Relaxed structures: AlAs0.5Sb0.5/AlAs0.5625Sb0.4375 on AlAs0.572Sb0.428(001)

Each layer is strained to the substrate's lattice, and an alloy is one quasirandom cell.

Bulk AlAs0.5Sb0.5, strained in its (001) plane (AlAs0.5Sb0.5), relaxed in r2SCAN+rVV10:
{"group": "C2", "cell": {"a": 11.758, "b": 11.758, "c": 11.876, "beta": 90.0}, "sites": [["Al", "2a", 0, 0.2484, 0], ["Al", "2a", 0, 0.7646, 0], ["Al", "2b", 0, 0.2365, 0.5], ["Al", "2b", 0, 0.7497, 0.5], ["Al", "4c", 0.0056, 0.0068, 0.7598], ["Al", "4c", 0.0079, 0.4919, 0.7603], ["Al", "4c", 0.2359, 0.2499, 0.7507], ["Al", "4c", 0.2419, 0.0073, 0.5103], ["Al", "4c", 0.2433, 0.994, 0.0083], ["Al", "4c", 0.2493, 0.2505, 0.2308], ["As", "4c", 0.1193, 0.1253, 0.6307], ["As", "4c", 0.1212, 0.1248, 0.1199], ["As", "4c", 0.1251, 0.88, 0.8797], ["As", "4c", 0.1257, 0.3699, 0.8812], ["Sb", "4c", 0.1251, 0.3711, 0.3706], ["Sb", "4c", 0.1256, 0.879, 0.3702], ["Sb", "4c", 0.1282, 0.6253, 0.1207], ["Sb", "4c", 0.1301, 0.6247, 0.63]]}

Bulk AlAs0.5625Sb0.4375, strained in its (001) plane (16 Al, 9 As and 7 Sb atoms), relaxed in r2SCAN+rVV10:
32
Lattice="8.3142 0 0 0 8.3142 0 0 0 11.7577" pbc="T T T"
Al 0.118 0.117 0.737
Al 0.027 4.049 0.825
Al 4.027 0.002 0.854
Al 4.142 4.148 0.938
As 2.031 0.036 2.278
Sb 6.267 0.024 2.254
As 2.045 4.125 2.266
As 6.278 4.114 2.264
Al 1.974 6.23 3.58
Al 2.065 2.089 3.68
Al 6.362 6.13 3.7
Al 6.241 2.165 3.798
As 0.045 2.094 5.113
As 4.104 2.098 5.102
As 0.061 6.218 5.12
Sb 4.121 6.223 5.118
Al 0.097 0.007 6.478
Al 0.113 4.149 6.498
Al 4.049 0.124 6.581
Al 4.034 4.04 6.604
As 2.037 0.039 8.02
Sb 6.264 0.044 8.021
As 2.036 4.12 8.025
Sb 6.264 4.117 8.022
Al 2.067 6.223 9.348
Al 1.974 2.095 9.465
Al 6.23 6.239 9.554
Al 6.365 2.079 9.675
Sb 4.11 2.098 11.046
As 0.076 2.105 11.056
Sb 0.057 6.22 11.052
Sb 4.088 6.211 11.052

A superlattice of the two layers (48 Al, 29 As and 19 Sb atoms), relaxed in r2SCAN:
96
Lattice="8.3142 0 0 0 8.3142 0 0 0 35.4507" pbc="T T T"
Al 8.303 0.03 0.738
Al 8.253 4.128 0.705
Al 4.165 0.088 0.832
Al 4.242 4.066 0.805
As 2.045 0.043 2.183
As 6.267 0.031 2.183
As 6.28 4.122 2.205
Sb 2.056 4.135 2.279
Al 6.315 6.244 3.544
Al 6.269 2.064 3.639
Al 1.981 6.38 3.668
Al 2.057 1.953 3.763
As 4.201 2.022 5.07
As 8.279 2.038 5.109
Sb 4.188 6.27 5.127
As 8.265 6.284 5.078
Al 8.304 4.164 6.425
Al 8.211 0.003 6.545
Al 4.161 4.014 6.532
Al 4.28 0.123 6.655
Sb 2.052 0.037 8.107
As 6.283 0.052 8.092
Sb 2.039 4.11 8.099
Sb 6.27 4.128 8.106
Al 6.242 6.371 9.536
Al 6.348 1.965 9.659
Al 2.085 6.231 9.666
Al 1.948 2.072 9.787
Sb 4.192 2.039 11.218
As 8.258 2.024 11.229
Sb 4.21 6.285 11.222
Sb 8.272 6.269 11.219
Al 8.18 4.036 12.656
Al 8.306 0.103 12.798
Al 4.314 4.159 12.77
Al 4.159 0.009 12.91
Sb 2.052 4.133 14.143
As 2.04 0.045 14.251
As 6.271 0.033 14.256
As 6.287 4.121 14.252
Al 6.36 6.24 15.601
Al 1.948 6.307 15.637
Al 2.086 2.03 15.74
Al 6.239 2.071 15.702
As 0 2.086 17.096
As 4.164 2.086 17.127
Sb 4.159 6.227 17.087
As 8.307 6.23 17.135
Al 0.06 0.028 18.474
Al 8.313 4.124 18.536
Al 4.076 0.09 18.575
Al 4.162 4.069 18.632
As 2.035 0.034 19.967
Sb 6.26 0.022 20.049
As 2.047 4.124 19.961
As 6.27 4.114 20.012
Al 2.001 6.23 21.308
Al 2.045 2.086 21.406
Al 6.34 6.118 21.474
Al 6.256 2.175 21.569
As 0.055 2.097 22.893
As 4.092 2.1 22.858
As 0.073 6.215 22.865
Sb 4.111 6.219 22.906
Al 0.098 0 24.26
Al 0.115 4.156 24.284
Al 4.045 0.13 24.365
Al 4.028 4.031 24.391
As 2.036 0.038 25.819
Sb 6.264 0.043 25.825
As 2.034 4.118 25.825
Sb 6.263 4.117 25.829
Al 2.067 6.219 27.163
Al 1.975 2.096 27.28
Al 6.228 6.24 27.381
Al 6.369 2.079 27.5
As 0.086 2.107 28.891
Sb 4.104 2.097 28.885
Sb 0.064 6.219 28.888
Sb 4.077 6.208 28.888
Al 0.138 0.119 30.345
Al 0.036 4.048 30.442
Al 4.002 8.313 30.462
Al 4.13 4.148 30.554
Sb 6.265 0.024 31.824
As 2.028 0.035 31.941
As 2.043 4.122 31.93
As 6.275 4.112 31.873
Al 6.368 6.148 33.29
Al 1.955 6.226 33.279
Al 2.076 2.089 33.381
Al 6.23 2.143 33.394
As 4.16 2.08 34.793
As 8.307 2.08 34.763
As -0.001 6.231 34.801
Sb 4.165 6.234 34.753
